Relaxed structures: Im-3m W(110) on R32 Ni3Se2(10-11)

12 cells of W(110) on 5 of Ni3Se2(10-11), with [1-10] along [11-2-3]; the film is strained by +4.4% and −0.7% in the plane and −1.2% along its normal. The learned potential PET-MAD placed the film on the substrate, for up to three pairs of terminations. DFT then relaxed up to 6 Å on each side of the interface, with the rest of the substrate held and the rest of the film rigid, and the same atoms of each slab alone.

The interface (Ni45Se30W72), relaxed in r2SCAN+rVV10:
147
Lattice="4.0933 8.3793 0 -8.4282 4.1897 0 0 0 38.4" pbc="T T F"
Se -7.475 5.054 7.391
Se -3.285 5.054 7.391
Se 0.904 5.054 7.391
Se -3.334 9.243 7.391
Se 0.856 9.243 7.391
Ni -4.182 2.937 7.701
Ni 0.007 2.937 7.701
Ni -4.231 7.127 7.701
Ni -0.041 7.127 7.701
Ni -4.279 11.316 7.701
Ni -1.137 0.894 8.537
Ni -5.375 5.084 8.537
Ni -1.185 5.084 8.537
Ni -5.424 9.273 8.537
Ni -1.234 9.273 8.537
Ni -7.453 4.16 9.631
Ni -3.263 4.16 9.631
Ni 0.927 4.16 9.631
Ni -3.311 8.35 9.631
Ni 0.879 8.35 9.631
Se -5.397 3.002 9.656
Se -1.207 3.002 9.656
Se -5.445 7.192 9.656
Se -1.255 7.192 9.656
Se 2.935 7.192 9.656
Ni -4.282 3.101 11.709
Ni -0.092 3.101 11.709
Se -7.413 5.226 11.681
Se -3.223 5.226 11.681
Se 0.967 5.226 11.681
Ni -4.331 7.29 11.709
Ni -0.141 7.29 11.709
Se -3.271 9.416 11.681
Se 0.919 9.416 11.681
Ni -4.379 11.48 11.709
Ni -1.097 0.988 12.751
Ni -5.335 5.178 12.751
Ni -1.145 5.178 12.751
Ni -5.384 9.367 12.751
Ni -1.194 9.367 12.751
Ni 0.935 4.106 13.712
Se -1.193 3.058 13.815
Ni -7.399 4.176 13.789
Ni -3.267 4.172 13.806
Se -5.407 7.246 13.833
Se -1.215 7.298 13.826
Se 3.004 7.284 13.812
Ni -3.305 8.328 13.793
Ni 0.914 8.384 13.826
Se -5.35 3.062 13.856
Se 0.932 5.376 15.591
Ni -0.011 3.139 15.819
Ni -4.23 11.462 15.809
Ni -4.218 3.159 15.941
Se -3.323 5.288 15.889
Ni -0.142 7.47 15.918
Se -7.359 5.209 15.969
Ni -4.383 7.304 15.964
Se -3.171 9.303 15.97
Se 0.996 9.492 15.96
Ni -1.162 5.255 16.648
Ni -5.411 9.416 16.632
Ni -1.015 1.08 17.159
Ni -5.367 5.246 17.521
Se 2.905 7.137 17.748
Se -5.373 2.976 17.95
Se -0.944 3.296 17.921
Ni 0.926 4.694 17.877
Ni -1.479 9.113 17.871
Se -5.785 7.435 17.961
Ni -7.523 3.981 18.067
Ni -3.043 4.289 18.058
Se -0.983 6.945 18.13
Ni 0.993 8.424 18.084
Ni -3.791 8.493 18.249
W -1.651 2.32 20.086
W -4.43 3.849 20.146
W -4.761 6.562 20.097
W 0.476 6.571 20.146
W 2.903 8.023 20.06
W -5.223 9.402 20.114
W -2.773 10.705 20.06
W 0.796 3.768 20.183
W -7.211 5.215 20.159
W -1.991 5.206 20.172
W -2.353 7.974 20.166
W 0.036 9.388 20.158
W -0.224 1.68 22.292
W -3.024 3.096 22.293
W -5.839 4.496 22.301
W -0.588 4.476 22.306
W -3.378 5.883 22.302
W 1.856 5.89 22.311
W -6.188 7.285 22.303
W -0.95 7.289 22.324
W -3.788 8.679 22.272
W 1.452 8.681 22.298
W -1.365 10.084 22.293
W -4.157 11.473 22.272
W -1.615 2.394 24.494
W -4.421 3.792 24.503
W 0.814 3.787 24.503
W -7.234 5.19 24.504
W -1.996 5.189 24.511
W -4.801 6.586 24.499
W 0.439 6.582 24.5
W -2.375 7.986 24.502
W 2.865 7.981 24.497
W -5.184 9.377 24.505
W 0.054 9.381 24.5
W -2.758 10.773 24.488
W -0.207 1.697 26.707
W -3.016 3.093 26.707
W -5.825 4.49 26.707
W -0.588 4.49 26.707
W -3.397 5.886 26.707
W 1.84 5.886 26.707
W -6.207 7.283 26.707
W -0.969 7.283 26.707
W -3.779 8.679 26.707
W 1.459 8.679 26.707
W -1.351 10.076 26.707
W -4.16 11.472 26.707
W -1.61 2.393 28.913
W -4.419 3.79 28.913
W 0.818 3.79 28.913
W -7.228 5.186 28.913
W -1.991 5.186 28.913
W -4.801 6.583 28.913
W 0.437 6.583 28.913
W -2.372 7.979 28.913
W 2.865 7.979 28.913
W -5.182 9.376 28.913
W 0.056 9.376 28.913
W -2.754 10.773 28.913
W -0.203 1.692 31.03
W -3.012 3.088 31.03
W -5.821 4.485 31.03
W -0.584 4.485 31.03
W -3.393 5.881 31.03
W 1.844 5.881 31.03
W -6.203 7.278 31.03
W -0.965 7.278 31.03
W -3.775 8.675 31.03
W 1.463 8.675 31.03
W -1.347 10.071 31.03
W -4.156 11.468 31.03

The strained slab of Im-3m W(110) alone (W72), relaxed in r2SCAN+rVV10:
72
Lattice="4.0933 8.3793 0 -8.4282 4.1897 0 0 0 24" pbc="T T F"
W -1.635 2.418 6.578
W -4.445 3.815 6.578
W 0.793 3.815 6.578
W -7.254 5.212 6.578
W -2.017 5.212 6.578
W -4.826 6.608 6.578
W 0.411 6.608 6.578
W -2.398 8.005 6.578
W 2.839 8.005 6.578
W -5.207 9.401 6.578
W 0.03 9.401 6.578
W -2.779 10.798 6.578
W -0.231 1.72 8.687
W -3.041 3.117 8.687
W -5.85 4.513 8.687
W -0.613 4.513 8.687
W -3.422 5.91 8.687
W 1.815 5.91 8.687
W -6.231 7.307 8.687
W -0.994 7.307 8.687
W -3.803 8.703 8.687
W 1.434 8.703 8.687
W -1.375 10.1 8.687
W -4.185 11.496 8.687
W -1.636 2.419 10.903
W -4.445 3.815 10.903
W 0.792 3.816 10.903
W -7.255 5.212 10.903
W -2.017 5.212 10.903
W -4.827 6.609 10.903
W 0.411 6.609 10.903
W -2.399 8.005 10.903
W 2.839 8.005 10.903
W -5.208 9.402 10.903
W 0.029 9.402 10.903
W -2.78 10.798 10.903
W -0.232 1.721 13.107
W -3.041 3.117 13.107
W -5.85 4.514 13.107
W -0.613 4.514 13.107
W -3.422 5.91 13.107
W 1.815 5.91 13.107
W -6.232 7.307 13.107
W -0.994 7.307 13.107
W -3.804 8.703 13.107
W 1.434 8.703 13.107
W -1.376 10.1 13.107
W -4.185 11.496 13.107
W -1.635 2.417 15.313
W -4.444 3.814 15.313
W 0.793 3.814 15.313
W -7.253 5.21 15.313
W -2.016 5.21 15.313
W -4.825 6.607 15.313
W 0.412 6.607 15.313
W -2.397 8.004 15.313
W 2.84 8.004 15.313
W -5.207 9.4 15.313
W 0.031 9.4 15.313
W -2.779 10.797 15.313
W -0.227 1.716 17.43
W -3.037 3.112 17.43
W -5.846 4.509 17.43
W -0.609 4.509 17.43
W -3.418 5.905 17.43
W 1.819 5.905 17.43
W -6.228 7.302 17.43
W -0.99 7.302 17.43
W -3.8 8.699 17.43
W 1.438 8.699 17.43
W -1.372 10.095 17.43
W -4.181 11.492 17.43
